Relaxed structures from a DFT study of the reaction Ru(dmbd)(CO)3 → Ru(dmbd)(CO)2* + CO (neutral ligand's displacement; dmbd = 2,3-dimethylbutadiene) on β-Si3N4(0001) with 6.0 NH2 and 6.0 NH per nm²

They can include metastable forms and reference structures, such as a clean host or a free molecule. Learned potentials proposed many of the starting structures, and made any amorphous part.

A slab (C8H55N69O2RuSi45), relaxed in r2SCAN+rVV10 with the first 60 atoms held:
180
Lattice="13.1581 0 0 -6.5791 11.3953 0 0 0 27.5" pbc="T T F"
H 10.907 0.976 6
H 6.859 1.361 6
H 1.971 1.461 6
H 4.328 4.775 6
H 0.28 5.159 6
H 8.55 5.26 6
H -2.251 8.573 6
H 6.859 8.958 6
H 1.971 9.058 6
H 4.546 1.866 6.36
H -0.657 2.727 6.36
H 9.269 3.005 6.359
H -2.033 5.664 6.36
H 5.922 6.525 6.36
H 2.689 6.803 6.359
H 4.546 9.463 6.36
H -0.657 10.323 6.36
H -3.89 10.602 6.359
N 8.772 0 7.197
Si 10.487 0.212 7.197
Si 7.731 1.379 7.197
Si 1.52 2.207 7.197
N -0.203 2.392 7.197
N 4.609 2.426 7.197
N 8.752 2.779 7.197
N 2.193 3.798 7.197
Si 3.908 4.011 7.197
Si 1.152 5.177 7.197
Si 8.099 6.006 7.197
N -1.97 6.225 7.197
N 6.376 6.191 7.197
N 2.173 6.577 7.197
N -4.386 7.597 7.197
Si -2.672 7.809 7.197
Si 7.731 8.975 7.197
Si 1.52 9.804 7.197
N -0.203 9.989 7.197
N 4.609 10.023 7.197
N -4.406 10.375 7.197
N 4.386 0 8.649
N 10.985 1.02 8.649
N 1.97 1.372 8.649
N 6.783 1.406 8.649
Si 5.059 1.591 8.649
Si -1.152 2.42 8.649
Si 9.251 3.586 8.649
N -2.193 3.799 8.649
N 4.406 4.818 8.649
N 0.203 5.205 8.649
N 8.549 5.171 8.649
Si -1.52 5.389 8.649
Si 5.427 6.218 8.649
Si 2.672 7.384 8.649
N 4.386 7.597 8.649
N -2.173 8.617 8.649
N 1.97 8.969 8.649
N 6.782 9.003 8.649
Si 5.059 9.188 8.649
Si -1.152 10.017 8.649
Si -3.908 11.183 8.649
N 8.77 -0.001 10.122
Si 10.489 0.204 10.101
Si 7.74 1.392 10.099
Si 1.506 2.208 10.101
N -0.218 2.392 10.092
N 4.615 2.411 10.092
N 8.76 2.793 10.094
N 2.191 3.8 10.13
Si 3.912 3.996 10.098
Si 1.158 5.191 10.103
Si 8.087 6.007 10.102
N -1.961 6.211 10.094
N 6.361 6.191 10.094
N 2.178 6.596 10.099
N -4.384 7.597 10.129
Si -2.663 7.797 10.103
Si 7.739 8.985 10.102
Si 1.507 9.806 10.103
N -0.219 9.982 10.1
N 4.611 10.008 10.099
N -4.4 10.389 10.095
N 10.977 1.012 11.548
N 6.797 1.421 11.548
N 1.957 1.377 11.554
Si 5.078 1.58 11.55
Si -1.165 2.407 11.551
Si 9.247 3.603 11.556
N -2.192 3.799 11.647
N 4.407 4.801 11.55
N 0.217 5.226 11.557
N 8.53 5.176 11.555
Si -1.504 5.385 11.556
Si 5.414 6.203 11.551
Si 2.664 7.404 11.562
N -2.168 8.593 11.561
N 1.957 8.983 11.57
N 6.795 9.003 11.558
Si 5.074 9.18 11.554
Si -1.161 9.996 11.565
Si -3.909 11.2 11.555
N -2.189 11.387 11.649
N 4.384 7.592 11.653
N -0.149 2.422 12.925
N 4.555 2.445 12.921
N 8.744 2.74 12.94
N -2.02 6.247 12.937
N 6.42 6.211 12.933
N 4.572 10.066 12.926
N -4.41 10.327 12.938
Si 10.485 0.244 13.027
Si 7.715 1.379 13.02
Si 1.543 2.21 13.018
Si 3.901 4.014 13.007
Si 1.139 5.16 13.023
Si 8.115 5.999 13.023
N 2.171 6.53 12.954
Si -2.687 7.817 13.025
Si 7.731 8.96 13.015
Si 1.536 9.847 13.021
N -0.157 10.008 12.959
N 8.78 0.022 13.159
N 2.195 3.805 13.184
N 8.763 7.59 13.18
H 4.163 1.814 13.618
H 9.491 2.704 13.632
H -0.499 3.089 13.61
H -2.427 5.612 13.622
H 2.944 6.443 13.614
H 6.035 6.821 13.649
H -3.647 10.271 13.615
H -0.499 10.702 13.628
H 4.783 9.573 13.783
N 10.962 1.115 14.417
N 6.698 1.286 14.396
N 2.107 1.39 14.425
N 4.375 4.894 14.419
N 0.132 5.077 14.421
N 8.668 5.182 14.436
N -2.262 8.723 14.416
H 11.929 1.362 14.547
H 1.56 8.047 14.459
N 1.946 8.99 14.527
N 6.748 8.957 14.461
H 1.841 0.429 14.576
H 6.042 2.027 14.581
H 8.369 4.234 14.609
H 5.369 5.017 14.557
H -0.544 5.804 14.596
H 2.952 8.847 14.561
H -1.302 8.982 14.575
H 6.445 9.87 14.781
H 7.12 0.92 15.237
H 7.207 8.488 15.231
H 10.467 0.968 15.283
H 2.105 1.922 15.283
H 3.939 4.549 15.264
H 0.564 4.737 15.266
H 8.695 5.73 15.283
H -2.747 8.533 15.279
H 3.524 6.748 15.894
H 1.85 6.287 16.217
H 4.341 8.818 16.535
C -0.263 10.141 16.604
C 8.716 0.138 16.728
C 2.773 6.645 16.676
Ru 1.573 9.765 16.664
O -1.374 10.42 16.774
O 9.089 1.199 17.019
C 3.554 8.991 17.267
H 3.13 5.866 17.36
C 2.598 7.93 17.422
H 0.196 6.543 17.557
H 3.879 9.566 18.126
C 1.448 8.193 18.205
C 0.351 7.194 18.418
H -0.589 7.703 18.635
C 1.394 9.527 18.773
H 0.581 6.556 19.279
H 0.46 9.802 19.253
H 2.265 9.913 19.295

A slab (C8H55N69O2RuSi45), relaxed in r2SCAN+rVV10 with the first 60 atoms held:
180
Lattice="13.1581 0 0 -6.5791 11.3953 0 0 0 27.5" pbc="T T F"
H 10.907 0.976 6
H 6.859 1.361 6
H 1.971 1.461 6
H 4.328 4.775 6
H 0.28 5.159 6
H 8.55 5.26 6
H -2.251 8.573 6
H 6.859 8.958 6
H 1.971 9.058 6
H 4.546 1.866 6.36
H -0.657 2.727 6.36
H 9.269 3.005 6.359
H -2.033 5.664 6.36
H 5.922 6.525 6.36
H 2.689 6.803 6.359
H 4.546 9.463 6.36
H -0.657 10.323 6.36
H -3.89 10.602 6.359
N 8.772 0 7.197
Si 10.487 0.212 7.197
Si 7.731 1.379 7.197
Si 1.52 2.207 7.197
N -0.203 2.392 7.197
N 4.609 2.426 7.197
N 8.752 2.779 7.197
N 2.193 3.798 7.197
Si 3.908 4.011 7.197
Si 1.152 5.177 7.197
Si 8.099 6.006 7.197
N -1.97 6.225 7.197
N 6.376 6.191 7.197
N 2.173 6.577 7.197
N -4.386 7.597 7.197
Si -2.672 7.809 7.197
Si 7.731 8.975 7.197
Si 1.52 9.804 7.197
N -0.203 9.989 7.197
N 4.609 10.023 7.197
N -4.406 10.375 7.197
N 4.386 0 8.649
N 10.985 1.02 8.649
N 1.97 1.372 8.649
N 6.783 1.406 8.649
Si 5.059 1.591 8.649
Si -1.152 2.42 8.649
Si 9.251 3.586 8.649
N -2.193 3.799 8.649
N 4.406 4.818 8.649
N 0.203 5.205 8.649
N 8.549 5.171 8.649
Si -1.52 5.389 8.649
Si 5.427 6.218 8.649
Si 2.672 7.384 8.649
N 4.386 7.597 8.649
N -2.173 8.617 8.649
N 1.97 8.969 8.649
N 6.782 9.003 8.649
Si 5.059 9.188 8.649
Si -1.152 10.017 8.649
Si -3.908 11.183 8.649
N 8.77 -0.001 10.122
Si 10.489 0.205 10.101
Si 7.739 1.392 10.099
Si 1.506 2.208 10.101
N -0.218 2.392 10.092
N 4.614 2.411 10.092
N 8.76 2.793 10.094
N 2.191 3.8 10.13
Si 3.912 3.996 10.098
Si 1.158 5.191 10.103
Si 8.087 6.007 10.101
N -1.961 6.211 10.094
N 6.361 6.191 10.094
N 2.178 6.596 10.099
N -4.384 7.597 10.129
Si -2.663 7.796 10.103
Si 7.739 8.985 10.102
Si 1.507 9.806 10.103
N -0.219 9.982 10.1
N 4.611 10.008 10.099
N -4.4 10.389 10.095
N 10.977 1.012 11.548
N 6.796 1.421 11.548
Si 5.078 1.58 11.55
N 1.957 1.377 11.554
Si -1.165 2.407 11.552
Si 9.247 3.603 11.556
N -2.192 3.8 11.647
N 4.406 4.801 11.55
N 0.218 5.226 11.558
N 8.53 5.176 11.555
Si -1.504 5.386 11.557
Si 5.414 6.203 11.551
Si 2.664 7.404 11.562
N -2.168 8.593 11.56
N 1.957 8.983 11.57
N 6.794 9.003 11.558
Si 5.074 9.18 11.554
Si -1.16 9.995 11.565
Si -3.909 11.199 11.555
N -2.189 11.387 11.649
N 4.384 7.592 11.654
N -0.149 2.422 12.925
N 4.555 2.445 12.921
N 8.743 2.74 12.94
N -2.019 6.248 12.938
N 6.42 6.21 12.934
N 4.573 10.067 12.926
N -4.41 10.327 12.938
Si 10.485 0.244 13.027
Si 7.715 1.378 13.02
Si 1.543 2.21 13.018
Si 3.901 4.014 13.007
Si 1.14 5.16 13.024
Si 8.115 5.999 13.023
N 2.171 6.531 12.954
Si -2.688 7.818 13.025
Si 7.73 8.959 13.015
Si 1.537 9.847 13.021
N -0.157 10.008 12.959
N 8.78 0.022 13.158
N 2.195 3.804 13.184
N 8.763 7.59 13.179
H 4.162 1.813 13.617
H 9.49 2.705 13.632
H -0.499 3.089 13.61
H -2.426 5.612 13.622
H 2.944 6.444 13.615
H 6.035 6.82 13.649
H -3.648 10.271 13.614
H -0.498 10.702 13.627
H 4.783 9.573 13.783
N 10.961 1.114 14.418
N 6.698 1.284 14.396
N 2.107 1.388 14.424
N 4.374 4.894 14.419
N 0.133 5.076 14.421
N 8.669 5.182 14.435
N -2.264 8.725 14.415
H 11.927 1.363 14.55
H 1.56 8.049 14.462
N 1.946 8.991 14.529
N 6.747 8.956 14.46
H 1.841 0.427 14.573
H 6.042 2.025 14.584
H 8.37 4.234 14.61
H 5.368 5.017 14.557
H -0.542 5.804 14.598
H 2.953 8.848 14.563
H -1.304 8.984 14.574
H 6.443 9.868 14.781
H 7.121 0.914 15.235
H 7.207 8.487 15.231
H 10.463 0.972 15.282
H 2.11 1.918 15.283
H 3.938 4.549 15.264
H 0.567 4.737 15.266
H 8.698 5.73 15.283
H -2.749 8.536 15.278
H 3.542 6.756 15.9
H 1.866 6.295 16.208
H 4.347 8.828 16.539
C -0.261 10.138 16.61
C 8.716 0.139 16.737
C 2.786 6.651 16.676
Ru 1.575 9.766 16.668
O -1.373 10.41 16.783
O 9.088 1.201 17.028
C 3.559 8.997 17.27
H 3.136 5.869 17.361
C 2.606 7.933 17.425
H 0.223 6.525 17.572
H 3.88 9.574 18.129
C 1.457 8.193 18.21
C 0.364 7.189 18.425
H -0.581 7.694 18.626
C 1.397 9.526 18.776
H 0.591 6.565 19.297
H 0.462 9.798 19.257
H 2.265 9.916 19.3

A slab (C8H55N69O2RuSi45), relaxed in r2SCAN+rVV10 with the first 60 atoms held:
180
Lattice="13.1581 0 0 -6.5791 11.3953 0 0 0 27.5" pbc="T T F"
H 10.907 0.976 6
H 6.859 1.361 6
H 1.971 1.461 6
H 4.328 4.775 6
H 0.28 5.159 6
H 8.55 5.26 6
H -2.251 8.573 6
H 6.859 8.958 6
H 1.971 9.058 6
H 4.546 1.866 6.36
H -0.657 2.727 6.36
H 9.268 3.005 6.359
H -2.033 5.664 6.36
H 5.922 6.525 6.36
H 2.69 6.803 6.359
H 4.546 9.463 6.36
H -0.657 10.323 6.36
H -3.89 10.602 6.359
N 8.772 0 7.197
Si 10.487 0.212 7.197
Si 7.731 1.378 7.197
Si 1.52 2.207 7.197
N -0.203 2.392 7.197
N 4.609 2.426 7.197
N 8.752 2.779 7.197
N 2.193 3.798 7.197
Si 3.908 4.011 7.197
Si 1.152 5.177 7.197
Si 8.099 6.006 7.197
N -1.97 6.225 7.197
N 6.376 6.19 7.197
N 2.173 6.577 7.197
N -4.386 7.597 7.197
Si -2.672 7.809 7.197
Si 7.731 8.975 7.197
Si 1.52 9.804 7.197
N -0.203 9.989 7.197
N 4.609 10.023 7.197
N -4.406 10.375 7.197
N 4.386 0 8.649
N 10.985 1.02 8.649
N 1.97 1.372 8.649
N 6.782 1.406 8.649
Si 5.059 1.591 8.649
Si -1.152 2.42 8.649
Si 9.251 3.586 8.649
N -2.193 3.798 8.649
N 4.406 4.818 8.649
N 0.203 5.205 8.649
N 8.549 5.171 8.649
Si -1.52 5.39 8.649
Si 5.427 6.218 8.649
Si 2.672 7.384 8.649
N 4.386 7.597 8.649
N -2.173 8.617 8.649
N 1.97 8.969 8.649
N 6.782 9.003 8.649
Si 5.059 9.188 8.649
Si -1.152 10.017 8.649
Si -3.908 11.183 8.649
N 8.77 0.001 10.125
Si 10.49 0.205 10.103
Si 7.738 1.392 10.102
Si 1.505 2.207 10.103
N -0.219 2.39 10.095
N 4.617 2.411 10.095
N 8.759 2.794 10.095
N 2.193 3.798 10.13
Si 3.914 3.996 10.101
Si 1.158 5.187 10.101
Si 8.087 6.006 10.103
N -1.962 6.212 10.095
N 6.361 6.19 10.095
N 2.18 6.59 10.092
N -4.383 7.597 10.129
Si -2.662 7.798 10.104
Si 7.74 8.985 10.102
Si 1.506 9.807 10.096
N -0.219 9.986 10.099
N 4.614 10.01 10.101
N -4.398 10.388 10.095
Si 2.67 7.398 11.548
N 1.961 8.978 11.55
N 10.975 1.012 11.554
N 1.955 1.375 11.555
N 6.797 1.42 11.556
Si 5.079 1.586 11.558
Si -1.166 2.407 11.556
Si 9.246 3.602 11.558
N -2.194 3.799 11.649
N 4.41 4.8 11.555
N 0.213 5.217 11.553
N 8.53 5.175 11.557
Si -1.506 5.386 11.557
Si 5.418 6.202 11.554
N -2.166 8.597 11.561
N 6.799 9.003 11.559
Si 5.08 9.182 11.555
Si -1.159 10 11.566
Si -3.908 11.199 11.556
N 4.389 7.594 11.652
N -2.188 11.392 11.654
N -0.155 2.417 12.934
N 4.563 2.453 12.936
N 8.748 2.733 12.941
N 6.422 6.211 12.939
N -2.014 6.252 12.939
N 2.185 6.504 12.925
N 4.583 10.069 12.929
N -4.406 10.326 12.938
Si 10.487 0.241 13.034
Si 7.72 1.372 13.026
Si 1.539 2.204 13.021
Si 3.896 4.022 13.016
Si 1.139 5.15 13.015
Si 8.118 6 13.025
Si -2.681 7.823 13.029
Si 7.735 8.959 13.017
Si 1.542 9.839 12.998
N -0.15 10.008 12.956
N 8.782 0.012 13.171
N 2.193 3.794 13.179
N 8.769 7.59 13.18
H 4.151 1.82 13.622
H 9.496 2.705 13.632
H -0.498 3.084 13.623
H -2.413 5.617 13.629
H 2.953 6.418 13.593
H 6.045 6.837 13.645
H -3.646 10.273 13.618
H -0.483 10.695 13.635
H 4.763 9.567 13.789
H 1.573 7.955 14.284
N 10.94 1.107 14.438
N 6.71 1.285 14.416
N 2.107 1.383 14.428
N 4.33 4.93 14.428
N 0.146 5.091 14.425
N 8.674 5.18 14.435
N -2.257 8.735 14.422
H 2.991 8.689 14.36
N 1.993 8.877 14.411
H 6.037 2.025 14.55
N 6.752 8.947 14.456
H 1.832 0.424 14.576
H 11.9 1.365 14.594
H 8.363 4.236 14.608
H 5.317 5.08 14.587
H -0.507 5.848 14.572
H -1.291 8.973 14.582
H 6.414 9.846 14.774
H 7.198 8.478 15.234
H 10.418 0.957 15.288
H 7.186 1.058 15.277
H 2.08 1.918 15.283
H 3.879 4.603 15.273
H 0.655 4.884 15.274
H 8.697 5.728 15.283
H -2.716 8.492 15.288
H 4.257 7.906 16.315
H 2.717 6.653 16.426
Ru 1.865 9.266 16.592
C 2.107 11.109 16.745
H 4.756 9.602 16.754
C 4.01 8.819 16.852
C 0.018 9.414 16.92
O 8.877 0.842 16.953
H 1.006 6.519 17.048
C 1.924 7.098 17.02
O -1.087 9.473 17.26
C 3.329 8.758 18.116
C 2.229 7.847 18.204
H 4.25 10.527 18.888
H 0.408 7.326 19.194
C 3.75 9.632 19.26
C 1.401 7.697 19.445
H 4.466 9.096 19.893
H 2.916 9.943 19.886
H 1.287 8.63 19.995
H 1.866 6.966 20.115

A slab (C8H55N69O2RuSi45), relaxed in r2SCAN+rVV10 with the first 60 atoms held:
180
Lattice="13.1581 0 0 -6.5791 11.3953 0 0 0 27.5" pbc="T T F"
H 10.907 0.976 6
H 6.859 1.361 6
H 1.971 1.461 6
H 4.328 4.775 6
H 0.28 5.159 6
H 8.55 5.26 6
H -2.251 8.573 6
H 6.859 8.958 6
H 1.971 9.058 6
H 4.546 1.866 6.36
H -0.657 2.727 6.36
H 9.269 3.005 6.359
H -2.033 5.664 6.36
H 5.922 6.525 6.36
H 2.689 6.803 6.359
H 4.546 9.463 6.36
H -0.657 10.323 6.36
H -3.89 10.602 6.359
N 8.772 0 7.197
Si 10.487 0.212 7.197
Si 7.731 1.379 7.197
Si 1.52 2.207 7.197
N -0.203 2.392 7.197
N 4.609 2.426 7.197
N 8.752 2.779 7.197
N 2.193 3.798 7.197
Si 3.908 4.011 7.197
Si 1.152 5.177 7.197
Si 8.099 6.006 7.197
N -1.97 6.225 7.197
N 6.376 6.191 7.197
N 2.173 6.577 7.197
N -4.386 7.597 7.197
Si -2.672 7.809 7.197
Si 7.731 8.975 7.197
Si 1.52 9.804 7.197
N -0.203 9.989 7.197
N 4.609 10.023 7.197
N -4.406 10.375 7.197
N 4.386 0 8.649
N 10.985 1.02 8.649
N 1.97 1.372 8.649
N 6.783 1.406 8.649
Si 5.059 1.591 8.649
Si -1.152 2.42 8.649
Si 9.251 3.586 8.649
N -2.193 3.799 8.649
N 4.406 4.818 8.649
N 0.203 5.205 8.649
N 8.549 5.171 8.649
Si -1.52 5.389 8.649
Si 5.427 6.218 8.649
Si 2.672 7.384 8.649
N 4.386 7.597 8.649
N -2.173 8.617 8.649
N 1.97 8.969 8.649
N 6.782 9.003 8.649
Si 5.059 9.188 8.649
Si -1.152 10.017 8.649
Si -3.908 11.183 8.649
Si 10.49 0.204 10.101
Si 7.739 1.391 10.101
Si 1.506 2.208 10.101
N -0.218 2.39 10.092
N 4.618 2.412 10.094
N 8.761 2.792 10.092
N 2.192 3.8 10.129
Si 3.913 3.996 10.099
Si 1.16 5.191 10.101
Si 8.086 6.007 10.101
N -1.961 6.211 10.093
N 6.361 6.192 10.094
N 2.178 6.597 10.099
N -4.385 7.597 10.128
Si -2.664 7.796 10.102
Si 7.739 8.985 10.101
Si 1.506 9.805 10.105
N -0.219 9.982 10.099
N 4.611 10.008 10.099
N -4.4 10.389 10.095
N 2.191 11.394 10.127
N 10.978 1.007 11.552
N 1.958 1.378 11.553
N 6.8 1.421 11.553
Si 5.082 1.582 11.553
Si -1.163 2.404 11.553
Si 9.251 3.603 11.552
N -2.188 3.798 11.644
N 4.409 4.801 11.552
N 0.218 5.227 11.555
N 8.53 5.175 11.554
Si -1.503 5.385 11.554
Si 5.414 6.204 11.551
Si 2.663 7.404 11.563
N -2.171 8.594 11.559
N 1.951 8.982 11.576
N 6.795 9.005 11.557
Si 5.074 9.18 11.553
Si -1.166 9.999 11.561
Si -3.909 11.201 11.553
N -2.191 11.391 11.645
N 4.383 7.593 11.652
N -0.146 2.42 12.925
N 4.564 2.448 12.928
N 8.757 2.734 12.933
N -2.024 6.245 12.935
N 6.421 6.215 12.933
N 4.57 10.062 12.926
N -4.407 10.327 12.937
Si 10.483 0.239 13.031
Si 7.72 1.38 13.026
Si 1.546 2.208 13.02
Si 3.905 4.016 13.012
Si 1.143 5.152 13.018
Si 8.115 6.001 13.02
N 2.176 6.525 12.955
Si -2.685 7.819 13.026
Si 7.732 8.961 13.014
Si 1.52 9.844 13.027
N -0.168 10.012 12.951
N 8.777 0.015 13.181
N 2.201 3.801 13.182
N 8.764 7.592 13.18
H 4.173 1.816 13.625
H 9.505 2.702 13.625
H -0.489 3.094 13.608
H -2.451 5.61 13.609
H 2.96 6.429 13.601
H 6.043 6.837 13.642
H -3.647 10.278 13.617
H -0.529 10.663 13.647
H 4.733 9.543 13.778
N 10.966 1.109 14.419
N 6.725 1.325 14.413
N 2.112 1.389 14.425
N 4.366 4.91 14.42
N 0.122 5.057 14.402
N 8.671 5.177 14.429
H 1.538 8.006 14.402
N -2.262 8.713 14.428
H 11.931 1.369 14.538
H -0.591 5.759 14.53
N 1.868 8.964 14.536
N 6.748 8.956 14.458
H 1.851 0.428 14.583
H 6.057 2.055 14.596
H 8.368 4.228 14.593
H 5.357 5.054 14.555
H -1.294 8.911 14.636
H 2.872 8.868 14.661
H 6.416 9.865 14.757
H 7.231 8.523 15.236
H 7.129 0.939 15.253
H 10.473 0.984 15.289
H 2.132 1.922 15.281
H 3.935 4.572 15.27
H 0.554 4.784 15.272
H 8.687 5.72 15.28
H -2.772 8.495 15.272
H 2.342 6.287 15.822
H 0.135 6.947 16.205
H 3.717 7.166 16.491
C -0.504 10.429 16.486
Ru 1.18 9.622 16.634
C 2.765 6.694 16.739
O -1.546 10.903 16.658
C 2.172 11.193 16.763
O 9.331 0.769 17.029
C 0.398 7.599 17.031
H 2.984 5.849 17.401
C 1.789 7.62 17.399
H -0.367 7.674 17.795
H 4.346 8.494 18.026
C 2.197 8.622 18.314
C 3.613 8.801 18.772
C 1.138 9.504 18.763
H 3.8 9.844 19.028
H 0.206 9.075 19.119
H 1.453 10.367 19.342
H 3.791 8.208 19.675
